Relaxed surfaces of Mn3Fe20B6 (Fm-3m)

Miller indices refer to the conventional cell with roughly a = 10.7 Å. A slab's termination, or an adsorbate's site, needn't be the most stable one. Unless it was free, the lattice is the bulk crystal's, which may come from another functional.

A (111) slab (12 B, 40 Fe and 6 Mn atoms, net moment 92.9 μB), relaxed in r2SCAN:
58
Lattice="7.5645 0 0 -3.7822 6.551 0 0 0 25.2085" pbc="T T F"
Fe -1.669 3.404 7.229
Fe 1.669 3.404 7.229
Fe 0 6.295 7.229
Fe 1.515 0.875 7.357
Fe 6.05 0.875 7.357
Fe 3.782 4.802 7.357
B 0 2.276 7.82
B -1.811 5.413 7.82
B 1.811 5.413 7.82
Mn 3.782 2.184 8.007
Fe 0 4.367 8.616
Mn 0 0 9.369
Fe 2.602 0.015 9.52
Fe 4.962 0.015 9.52
Fe 1.314 2.246 9.52
Fe 6.25 2.246 9.52
Fe 2.494 4.29 9.52
Fe 5.07 4.29 9.52
Fe 3.782 2.184 10.502
Mn 0 4.367 11.074
B 2.07 1.195 11.221
B 5.495 1.195 11.221
B 3.782 4.161 11.221
Fe 0 1.495 11.628
Fe -2.487 5.803 11.628
Fe 2.487 5.803 11.628
Fe 3.782 0.165 11.897
Fe 2.034 3.193 11.897
Fe 5.53 3.193 11.897
Fe 2.034 1.175 13.312
Fe 5.53 1.175 13.312
Fe 3.782 4.202 13.312
Fe 0 2.872 13.581
Fe -1.295 5.115 13.581
Fe 1.295 5.115 13.581
B 3.782 0.206 13.988
B 2.07 3.172 13.988
B 5.495 3.172 13.988
Mn 0 0 14.135
Fe 3.782 2.184 14.707
Fe 2.494 0.077 15.688
Fe 5.07 0.077 15.688
Fe 1.314 2.121 15.688
Fe 6.25 2.121 15.688
Fe 2.602 4.352 15.688
Fe 4.962 4.352 15.688
Mn 0 4.367 15.84
Fe 0 0 16.593
Mn 3.782 2.184 17.201
B 0 2.091 17.389
B -1.971 5.505 17.389
B 1.971 5.505 17.389
Fe -1.515 3.493 17.851
Fe 1.515 3.493 17.851
Fe 0 6.117 17.851
Fe 1.669 0.964 17.98
Fe 5.895 0.964 17.98
Fe 3.782 4.624 17.98

A (110) slab (18 B, 60 Fe and 9 Mn atoms, net moment 135.3 μB), relaxed in r2SCAN with the first 29 atoms held:
87
Lattice="7.5645 0 0 0 10.6978 0 0 0 24.4497" pbc="T T F"
Fe 3.782 5.349 10.922
Fe 1.303 1.842 11.048
Fe 6.262 1.842 11.048
Fe 1.303 8.856 11.048
Fe 6.262 8.856 11.048
Fe 0 4.115 11.49
B 1.718 5.349 11.463
B 5.847 5.349 11.463
Fe 0 6.582 11.49
B 2.065 0 11.81
B 5.5 0 11.81
Fe 3.782 1.233 11.783
Fe 3.782 9.464 11.783
Fe 2.48 3.507 12.225
Fe 5.085 3.507 12.225
Fe 2.48 7.191 12.225
Fe 5.085 7.191 12.225
Fe 0 0 12.351
Fe 2.038 1.233 13.527
Fe 5.527 1.233 13.527
B 3.782 2.429 13.527
Mn 0 2.674 13.527
Fe 1.177 5.349 13.527
Mn 3.782 5.349 13.527
Fe 6.387 5.349 13.527
Mn 0 8.023 13.527
B 3.782 8.269 13.527
Fe 2.038 9.464 13.527
Fe 5.527 9.464 13.527
Fe 0 0 7.226
Fe 2.538 3.56 7.326
Fe 5.027 3.56 7.326
Fe 2.538 7.138 7.326
Fe 5.027 7.138 7.326
B 2.078 0 7.731
B 5.486 0 7.731
Fe 3.782 1.25 7.699
Fe 3.782 9.447 7.699
Fe 0 4.039 7.96
B 1.659 5.349 8
B 5.905 5.349 8
Fe 0 6.659 7.96
Fe 1.362 1.832 8.437
Fe 6.203 1.832 8.437
Fe 1.362 8.866 8.437
Fe 6.203 8.866 8.437
Fe 3.782 5.349 8.508
B 0 2.864 9.74
Fe 1.718 4.112 9.724
Fe 5.847 4.112 9.724
Fe 1.718 6.586 9.724
Fe 5.847 6.586 9.724
B 0 7.834 9.74
Mn 0 0 9.76
Fe 2.631 0 9.77
Fe 4.934 0 9.77
Mn 3.782 2.682 9.77
Mn 3.782 8.016 9.77
Fe 0 0 14.721
Fe 2.485 3.489 14.84
Fe 5.08 3.489 14.84
Fe 2.485 7.208 14.84
Fe 5.08 7.208 14.84
B 2.072 0 15.196
B 5.493 0 15.196
Fe 3.782 1.221 15.246
Fe 3.782 9.476 15.246
Fe 0 4.147 15.522
Fe 0 6.551 15.522
B 1.762 5.349 15.567
B 5.803 5.349 15.567
Fe 1.316 1.811 16.093
Fe 6.249 1.811 16.093
Fe 1.316 8.887 16.093
Fe 6.249 8.887 16.093
Fe 3.782 5.349 16.333
Mn 3.782 2.641 17.217
B 0 2.855 17.217
B 0 7.842 17.217
Mn 3.782 8.057 17.217
Fe 2.613 0 17.25
Fe 4.952 0 17.25
Fe 1.68 4.036 17.251
Fe 5.884 4.036 17.251
Fe 1.68 6.662 17.251
Fe 5.884 6.662 17.251
Mn 0 0 17.441

A (100) slab (12 B, 40 Fe and 6 Mn atoms, net moment 87.5 μB), relaxed in r2SCAN:
58
Lattice="7.5645 0 0 0 7.5645 0 0 0 24.9778" pbc="T T F"
Mn 3.782 0 7.276
B 0 0 7.769
Fe 2.48 2.37 7.964
Fe 5.085 2.37 7.964
Fe 2.48 5.194 7.964
Fe 5.085 5.194 7.964
Fe 1.76 0 8.6
Fe 5.805 0 8.6
Fe 0 1.866 8.58
Fe 0 5.699 8.58
Fe 3.782 1.179 9.847
B 1.683 1.693 9.821
B 5.881 1.693 9.821
Fe 1.199 3.782 9.818
Mn 3.782 3.782 9.769
Fe 6.366 3.782 9.818
B 1.683 5.871 9.821
B 5.881 5.871 9.821
Fe 3.782 6.386 9.847
Fe 1.744 0 11.07
Fe 5.82 0 11.07
Fe 0 1.735 11.058
Fe 0 5.829 11.058
Fe 2.477 2.48 11.653
Fe 5.088 2.48 11.653
Fe 2.477 5.084 11.653
Fe 5.088 5.084 11.653
B 0 0 12.256
Mn 3.782 0 12.504
Mn 0 3.782 12.473
B 3.782 3.782 12.722
Fe 1.305 1.302 13.325
Fe 6.259 1.302 13.325
Fe 1.305 6.263 13.325
Fe 6.259 6.263 13.325
Fe 3.782 2.047 13.92
Fe 2.038 3.782 13.908
Fe 5.527 3.782 13.908
Fe 3.782 5.517 13.92
Fe 0 2.604 15.131
Fe 0 4.961 15.131
Mn 0 0 15.209
Fe 2.583 0 15.16
Fe 4.981 0 15.16
B 2.099 2.089 15.157
B 5.466 2.089 15.157
B 2.099 5.476 15.157
B 5.466 5.476 15.157
Fe 3.782 1.916 16.397
Fe 2.022 3.782 16.378
Fe 5.542 3.782 16.378
Fe 3.782 5.648 16.397
Fe 1.303 1.412 17.014
Fe 6.262 1.412 17.014
Fe 1.303 6.152 17.014
Fe 6.262 6.152 17.014
B 3.782 3.782 17.209
Mn 0 3.782 17.702
